Relaxed point defects in ScInNa2S4 (P2/m)

Each is one defect in a periodic cell, named by the atoms that it adds and removes. Nearby atoms may have rearranged, and its site needn't be the most stable one. Unless it was free, the lattice is the bulk crystal's, which may come from another functional.

In in place of one Na atom (In13Na23S48Sc12, charge +2), relaxed in r2SCAN:
96
Lattice="8.82 -7.5706 -6.6075 8.82 7.5706 -6.6075 2.1309 0 13.215" pbc="T T T"
S 15.493 0.081 -11.608
S 17.566 0.087 -8.219
S 14.465 1.896 -8.228
S 14.353 -1.905 -8.075
S 11.007 0.002 -8.051
S 11.008 3.792 -8.05
S 10.999 -3.827 -7.999
Sc 15.417 -0.005 -6.655
Sc 8.821 -3.779 -6.56
In 12.119 -1.89 -6.608
Sc 8.809 0.002 -6.595
In 12.004 1.895 -6.571
Sc 8.81 3.788 -6.596
Sc 8.821 7.566 -6.561
S 13.23 -3.783 -5.165
S 16.5 -1.855 -5.212
S 13.238 0.045 -5.216
S 13.238 3.741 -5.216
S 9.884 -1.877 -5.14
S 9.84 1.895 -5.122
S 9.886 5.665 -5.14
S 9.775 -5.677 -4.986
S 6.673 -3.867 -4.995
In 7.708 -5.676 -3.304
Na 11.056 -3.751 -3.308
Na 14.317 -1.87 -3.313
Na 7.713 -1.823 -3.298
Na 11.025 0.012 -3.299
Na 17.598 0.02 -3.3
Na 7.709 1.9 -3.302
Na 14.332 1.893 -3.297
Na 11.027 3.778 -3.299
Na 7.707 5.618 -3.307
S 8.744 -3.863 -1.607
S 12.113 -5.677 -1.47
S 5.532 -1.877 -1.468
S 12.131 -1.88 -1.457
S 5.579 1.895 -1.482
S 2.179 0.047 -1.391
S 8.812 -0.003 -1.447
S 15.418 -0.009 -1.403
S 12.156 1.894 -1.445
S 8.814 3.798 -1.449
In 9.884 -5.675 -0.034
Sc 6.597 -3.776 -0.045
Sc 13.18 -3.794 -0.016
In 16.427 -1.951 -0.012
In 3.3 -1.89 0
In 9.939 -1.831 0.011
Sc 6.607 -0.001 -0.011
Sc 13.188 0.011 0.015
In 3.413 1.893 -0.035
In 9.901 1.895 0.013
In 16.485 1.894 0.034
Sc 6.609 3.789 -0.012
Sc 13.188 3.776 0.015
In 9.942 5.617 0.013
S 7.652 -5.677 1.4
S 10.952 -3.772 1.402
S 7.68 -1.925 1.397
S 4.41 -0.002 1.445
S 7.651 1.895 1.443
S 14.237 -1.903 1.458
S 11.013 0.018 1.48
S 14.255 1.894 1.469
S 11.015 3.767 1.482
Na 12.034 -5.678 3.296
Na 8.776 -3.803 3.305
Na 15.341 -3.796 3.3
Na 5.498 -1.914 3.292
Na 12.05 -1.913 3.316
Na 2.237 -0.03 3.297
Na 8.774 0.001 3.305
Na 15.312 -0.031 3.308
Na 5.473 1.896 3.283
Na 12.076 1.894 3.324
Na 8.776 3.791 3.306
Na 15.312 3.819 3.309
Na 12.053 5.703 3.319
S 6.534 0.022 5.126
S 6.536 3.77 5.127
S 9.896 -5.676 5.207
S 6.599 -3.771 5.205
S 3.312 -1.9 5.151
S 9.868 -1.926 5.214
S 9.897 1.895 5.164
S 9.869 5.714 5.212
In 7.605 -1.827 6.595
Sc 4.36 0.013 6.593
In 7.648 1.894 6.595
S 2.13 -0.012 8.01
S 5.417 -1.88 8.065
S 8.735 -0.008 8.057
S 5.393 1.895 8.053
S 8.735 3.795 8.055
Na 6.523 0.015 9.91

One Na vacancy (In12Na23S48Sc12, charge -1), relaxed in r2SCAN:
95
Lattice="8.82 -7.5706 -6.6075 8.82 7.5706 -6.6075 2.1309 0 13.215" pbc="T T T"
Na 13.242 -3.77 -9.906
Na 13.288 0.037 -9.92
S 11.02 -3.761 -8.075
S 14.362 -1.882 -8.06
S 11.019 0.008 -8.06
S 11.019 3.784 -8.061
S 17.609 -0.008 -8.025
S 14.348 1.894 -8.034
In 12.115 -1.891 -6.607
Sc 8.826 -0.003 -6.611
Sc 15.412 0.018 -6.605
In 12.149 1.896 -6.605
Sc 8.827 3.792 -6.61
S 9.882 -5.677 -5.179
S 13.21 -3.79 -5.154
S 9.867 -1.9 -5.155
S 9.88 1.894 -5.163
S 9.867 5.688 -5.155
S 16.444 -1.9 -5.133
S 13.209 -0.02 -5.139
S 16.46 1.895 -5.133
S 13.21 3.808 -5.138
Na 4.47 -3.819 -3.311
Na 10.94 -3.819 -3.294
Na 7.704 -1.97 -3.305
Na 14.286 -1.905 -3.297
Na 4.421 -0.012 -3.299
Na 10.986 -0.012 -3.308
Na 17.589 -0.005 -3.304
Na 7.705 1.899 -3.303
Na 14.276 1.896 -3.314
Na 10.988 3.8 -3.308
Na 7.707 5.756 -3.302
S 5.542 -1.899 -1.452
S 2.199 -0.019 -1.468
S 8.772 0.002 -1.453
S 15.358 0.014 -1.469
S 12.113 1.894 -1.462
S 8.773 3.791 -1.453
S 8.789 -3.77 -1.417
S 12.132 -1.891 -1.45
S 5.529 1.895 -1.443
In 9.879 -5.674 -0.01
Sc 6.592 -3.798 0.002
Sc 13.176 -3.787 0.005
In 3.295 -1.891 0
In 9.868 -1.91 0.008
In 16.492 -1.871 -0.007
Sc 6.582 -0.004 0.004
Sc 13.184 0.004 -0.004
In 3.26 1.893 -0.002
In 9.872 1.895 -0.012
In 16.481 1.892 0.011
Sc 6.583 3.793 0.004
Sc 13.183 3.784 -0.005
In 9.867 5.7 0.007
S 10.975 -0.001 1.436
S 17.572 -0.012 1.419
S 10.975 3.789 1.436
S 11.002 -3.795 1.469
S 7.625 -1.878 1.474
S 14.227 -1.891 1.451
S 4.39 0.005 1.454
S 7.633 1.894 1.46
S 14.222 1.895 1.455
Na 12.084 -5.674 3.315
Na 8.771 -3.773 3.305
Na 5.469 -1.878 3.312
Na 12.073 -1.875 3.299
Na 2.121 0.036 3.312
Na 8.772 0.005 3.306
Na 5.468 1.893 3.309
Na 12.071 1.899 3.299
Na 8.768 3.789 3.301
Na 12.071 5.668 3.295
S 9.899 -5.676 5.134
S 6.54 -3.794 5.141
S 9.916 -1.881 5.135
S 9.906 1.896 5.148
S 9.916 5.668 5.134
S 3.312 -1.889 5.157
S 6.565 0 5.171
S 3.318 1.894 5.153
S 6.565 3.791 5.173
Sc 10.948 -7.554 6.606
Sc 10.948 -3.8 6.607
In 7.673 -1.91 6.602
Sc 4.358 0.004 6.613
In 7.669 1.892 6.62
S 8.751 -3.774 8.025
S 5.408 -1.894 8.059
S 2.181 0.013 8.075
S 8.769 -0.002 8.063
S 5.427 1.894 8.071
S 8.767 3.787 8.06

Na in place of one In atom (In11Na25S48Sc12, charge -2), relaxed in r2SCAN:
96
Lattice="8.82 -7.5706 -6.6075 8.82 7.5706 -6.6075 2.1309 0 13.215" pbc="T T T"
Na 13.229 -0.013 -9.907
S 10.937 -3.675 -8.125
S 14.375 -1.882 -8.081
S 17.61 0.008 -8.071
S 14.372 1.892 -8.076
S 11.015 0.011 -8.038
S 11.015 3.778 -8.039
Sc 8.884 -3.817 -6.621
In 12.115 -1.966 -6.608
Sc 8.819 -0.008 -6.601
Sc 15.41 -0.01 -6.614
In 12.115 1.893 -6.608
Sc 8.819 3.797 -6.602
S 13.214 0.008 -5.177
S 16.466 1.892 -5.159
S 13.214 3.776 -5.177
S 9.747 -5.678 -5.118
S 13.293 -3.676 -5.091
S 9.855 -1.884 -5.137
S 9.857 1.894 -5.14
S 9.855 5.669 -5.135
Na 11.02 -3.817 -3.365
Na 7.678 -5.678 -3.321
Na 4.409 -3.772 -3.299
Na 7.704 -1.89 -3.305
Na 14.317 -1.868 -3.308
Na 11 -0.013 -3.31
Na 17.604 -0.002 -3.299
Na 7.732 1.895 -3.287
Na 14.281 1.893 -3.321
Na 11 3.799 -3.309
Na 7.704 5.679 -3.305
Na 4.389 0.032 -3.244
Na 4.389 3.758 -3.244
S 8.791 -3.791 -1.464
S 5.554 -1.902 -1.472
S 12.133 -1.894 -1.454
S 2.117 -0.109 -1.517
S 15.361 0.014 -1.46
S 5.663 1.894 -1.491
S 12.126 1.893 -1.455
S 8.806 -0.021 -1.436
S 8.806 3.81 -1.436
In 9.881 -5.677 -0.014
Sc 6.59 -3.776 -0.007
Sc 13.18 -3.781 -0.001
In 9.885 -1.896 0.004
In 16.476 -1.896 -0.006
In 3.294 -1.819 0
Sc 0.065 0.031 -0.012
Sc 6.524 0.032 0.011
Sc 13.181 -0.001 0
Na 3.295 1.893 0
In 9.862 1.893 -0.003
In 16.498 1.892 0.002
Sc 6.524 3.756 0.011
Sc 13.179 3.787 0
In 9.884 5.682 0.005
S 10.995 -3.799 1.448
S 7.679 -1.91 1.443
S 17.554 -0.023 1.435
S 7.678 5.695 1.445
S 14.229 -1.894 1.452
S 4.473 -0.11 1.516
S 11 0.012 1.459
S 7.651 1.894 1.475
S 14.234 1.893 1.454
S 10.999 3.772 1.459
Na 2.2 0.029 3.244
Na 5.429 1.893 3.247
Na 8.785 -3.783 3.309
Na 5.497 -1.917 3.3
Na 12.043 -1.868 3.307
Na 8.754 -0.002 3.298
Na 12.079 1.894 3.321
Na 8.755 3.789 3.298
Na 12.043 5.654 3.307
Na 12.111 -5.678 3.36
S 9.889 -5.679 5.132
S 6.541 -3.796 5.148
S 3.311 -1.89 5.154
S 9.861 -1.875 5.164
S 6.545 0.014 5.159
S 3.316 1.892 5.153
S 9.894 1.894 5.158
S 6.546 3.773 5.159
S 9.862 5.662 5.162
In 7.655 -1.888 6.603
Sc 4.36 -0.004 6.608
In 7.659 1.893 6.621
S 8.734 -3.764 8.042
S 5.408 -1.891 8.061
S 2.174 0.013 8.056
S 8.75 0.007 8.071
S 5.405 1.894 8.062
S 8.75 3.778 8.07
